Relaxed surfaces of CdMgPb2Te2O12 (P-3)

Miller indices refer to the conventional cell with roughly a = 5.4 Å, c = 9.1 Å. A slab's termination, or an adsorbate's site, needn't be the most stable one. Unless it was free, the lattice is the bulk crystal's, which may come from another functional.

A (0001) slab (4 Cd, 4 Mg, 48 O, 8 Pb and 8 Te atoms), relaxed in r2SCAN+rVV10:
72
Lattice="5.3645 0 0 0 9.2917 0 0 0 32.5838" pbc="T T F"
O 4.542 1.719 8.242
O 1.833 6.439 8.242
O 4.299 7.712 8.217
O 1.934 9.185 8.233
O 1.56 3.048 8.275
O 4.59 4.458 8.281
Mg 0.016 9.289 8.837
Pb 2.686 1.633 9.291
Te 0 3.106 9.344
Pb 0.01 6.123 9.256
Te 2.692 7.742 9.293
O 0.747 1.54 10.334
O 1.003 7.882 10.312
O 3.626 9.177 10.28
O 3.526 6.439 10.449
O 3.799 3.018 10.502
O 0.754 4.465 10.513
Cd 2.705 4.669 11.671
Cd 5.363 9.275 11.914
O 2.019 0.099 12.995
O 4.283 1.652 13.013
O 1.795 2.858 12.977
O 4.64 4.767 13.005
O 1.584 6.327 12.987
O 4.453 7.517 13.017
Te 2.684 1.551 14.07
Te 5.364 6.192 14.062
Pb 0.007 3.106 14.175
Pb 2.677 7.733 14.237
O 3.543 0.195 15.18
O 1.07 1.477 15.158
O 3.43 2.976 15.163
O 0.874 4.839 15.158
O 3.766 6.118 15.182
O 0.731 7.623 15.175
Mg 5.356 0.014 16.301
Mg 2.691 4.632 16.283
O 4.617 1.67 17.421
O 1.612 3.169 17.426
O 4.504 4.451 17.404
O 1.952 6.314 17.409
O 4.281 7.82 17.402
O 1.808 9.099 17.425
Pb 0.005 6.204 18.347
Pb 2.675 1.54 18.409
Te 5.363 3.095 18.514
Te 2.683 7.746 18.522
O 0.887 1.788 19.607
O 3.764 2.994 19.571
O 0.663 4.546 19.589
O 3.594 6.42 19.566
O 1.099 7.61 19.597
O 3.407 9.17 19.579
Cd 2.684 4.662 20.669
Cd 5.342 9.268 20.913
O 1.928 0.181 22.071
O 4.248 1.627 22.082
O 4.521 7.499 22.135
O 1.935 3.106 22.25
O 4.421 4.761 22.304
O 1.679 6.056 22.272
Te 2.682 1.54 23.24
Pb 5.361 3.013 23.293
Te 5.355 6.195 23.291
Pb 2.672 7.814 23.328
Mg 2.666 4.648 23.746
O 3.457 0.188 24.303
O 1.122 1.598 24.309
O 3.505 2.927 24.342
O 0.849 7.498 24.342
O 0.749 4.752 24.351
O 3.748 6.225 24.366

A (0001) slab (4 Cd, 4 Mg, 48 O, 8 Pb and 8 Te atoms), relaxed in r2SCAN+rVV10:
72
Lattice="5.3645 0 0 0 9.2917 0 0 0 32.5838" pbc="T T F"
Cd 0.04 9.246 8.157
O 2.143 0.048 8.404
O 4.251 1.726 8.385
O 1.718 2.744 8.396
O 4.349 7.438 8.438
O 4.716 4.754 8.454
O 1.538 6.488 8.451
Te 2.678 1.561 9.492
Te 0.004 6.171 9.494
Pb 0.027 3.146 9.615
Pb 2.659 7.682 9.795
O 3.598 0.195 10.568
O 1.037 1.396 10.557
O 3.43 2.953 10.606
O 0.915 4.874 10.645
O 0.646 7.705 10.605
O 3.795 6.093 10.675
Mg 2.693 4.616 11.721
Mg 5.359 0.024 11.794
O 1.941 6.345 12.84
O 4.611 1.668 12.889
O 1.601 3.132 12.856
O 4.502 4.438 12.859
O 4.282 7.834 12.878
O 1.838 9.112 12.873
Pb 5.362 6.193 13.789
Pb 2.684 1.551 13.876
Te 0.003 3.097 13.972
Te 2.679 7.745 13.982
O 0.878 1.764 15.05
O 3.772 3.014 15.044
O 0.73 4.543 15.005
O 3.574 6.4 15.017
O 1.072 7.631 15.025
O 3.384 9.17 15.063
Cd 2.68 4.666 16.287
Cd 0.003 9.272 16.297
O 4.275 1.632 17.54
O 1.804 2.882 17.534
O 4.663 4.767 17.521
O 1.953 0.103 17.579
O 1.61 6.307 17.559
O 4.473 7.538 17.567
Te 2.679 1.549 18.611
Te 0.003 6.193 18.601
Pb 5.363 3.095 18.708
Pb 2.685 7.745 18.795
O 3.544 0.208 19.725
O 1.082 1.514 19.728
O 3.436 2.978 19.695
O 0.845 4.826 19.711
O 3.765 6.104 19.705
O 0.741 7.593 19.744
Mg 2.688 4.622 20.79
Mg 5.354 0.03 20.862
O 4.252 7.845 21.909
O 1.768 9.063 21.939
O 4.617 1.693 21.978
O 1.645 3.25 22.026
O 4.449 4.45 22.016
O 2.036 6.233 21.978
Pb 0.023 6.255 22.789
Pb 2.655 1.5 22.969
Te 0.004 3.085 23.092
Te 2.679 7.767 23.089
O 3.698 6.5 24.146
O 1.144 7.449 24.133
O 3.331 9.183 24.129
O 0.964 1.902 24.188
O 3.795 2.92 24.199
O 0.539 4.598 24.18
Cd 2.642 4.691 24.427

A (0001) slab (6 Cd, 6 Mg, 72 O, 12 Pb and 12 Te atoms), relaxed in r2SCAN+rVV10 with the first 38 atoms held:
108
Lattice="5.3645 0 0 0 9.2917 0 0 0 41.6657" pbc="T T F"
Cd 0 0 16.292
Cd 2.682 4.646 16.292
O 1.968 0.115 17.547
O 4.281 1.647 17.547
O 1.798 2.884 17.547
O 4.65 4.761 17.547
O 1.598 6.293 17.547
O 4.48 7.53 17.547
Te 2.682 1.549 18.61
Te 0 6.194 18.61
Pb 0 3.097 18.74
Pb 2.682 7.743 18.74
O 3.543 0.191 19.712
O 1.076 1.482 19.712
O 3.428 2.973 19.712
O 0.861 4.837 19.712
O 3.759 6.128 19.712
O 0.745 7.618 19.712
Mg 0 0 20.833
Mg 2.682 4.646 20.833
O 4.619 1.673 21.954
O 1.606 3.164 21.954
O 4.504 4.455 21.954
O 1.937 6.319 21.954
O 4.288 7.81 21.954
O 1.822 9.1 21.954
Pb 2.682 1.549 22.925
Pb 0 6.194 22.925
Te 0 3.097 23.056
Te 2.682 7.743 23.056
O 0.884 1.762 24.119
O 3.766 2.999 24.119
O 0.714 4.531 24.119
O 3.567 6.408 24.119
O 1.084 7.645 24.119
O 3.396 9.177 24.119
Cd 0 0 25.374
Cd 2.682 4.646 25.374
Cd 0.041 9.246 8.159
O 2.144 0.047 8.404
O 4.251 1.726 8.384
O 1.718 2.743 8.394
O 4.349 7.437 8.438
O 4.716 4.754 8.453
O 1.538 6.489 8.45
Te 2.678 1.561 9.491
Te 0.004 6.17 9.493
Pb 0.027 3.145 9.613
Pb 2.66 7.682 9.795
O 3.599 0.196 10.568
O 1.037 1.396 10.557
O 3.43 2.953 10.606
O 0.916 4.873 10.643
O 0.646 7.704 10.605
O 3.795 6.092 10.674
Mg 2.694 4.616 11.721
Mg 5.358 0.022 11.793
O 1.938 6.344 12.84
O 4.614 1.669 12.887
O 1.602 3.134 12.856
O 4.503 4.439 12.86
O 4.28 7.831 12.877
O 1.838 9.11 12.87
Pb 5.362 6.194 13.796
Pb 2.685 1.549 13.868
Te 0.004 3.098 13.972
Te 2.678 7.743 13.982
O 0.883 1.768 15.048
O 3.772 3.007 15.042
O 0.726 4.541 15.011
O 3.569 6.396 15.017
O 1.072 7.638 15.025
O 3.389 9.171 15.056
O 4.275 1.638 26.623
O 1.799 2.878 26.617
O 4.658 4.766 26.61
O 1.611 6.3 26.641
O 4.478 7.542 26.649
O 1.956 0.105 26.655
Te 2.678 1.548 27.694
Te 0.004 6.194 27.684
Pb 5.362 3.097 27.798
Pb 2.685 7.743 27.87
O 3.544 0.207 28.805
O 1.08 1.512 28.81
O 3.433 2.977 28.779
O 0.844 4.827 28.796
O 3.767 6.107 28.789
O 0.744 7.594 28.826
Mg 5.353 0.029 29.944
Mg 2.688 4.624 29.873
O 4.252 7.846 30.992
O 1.767 9.064 31.023
O 4.617 1.693 31.06
O 1.645 3.25 31.109
O 4.448 4.45 31.098
O 2.036 6.233 31.061
Pb 0.023 6.256 31.871
Pb 2.656 1.5 32.053
Te 0.004 3.085 32.175
Te 2.678 7.767 32.173
O 3.698 6.5 33.228
O 1.144 7.449 33.215
O 3.331 9.184 33.213
O 0.964 1.903 33.271
O 3.795 2.92 33.282
O 0.539 4.599 33.262
Cd 2.641 4.691 33.507
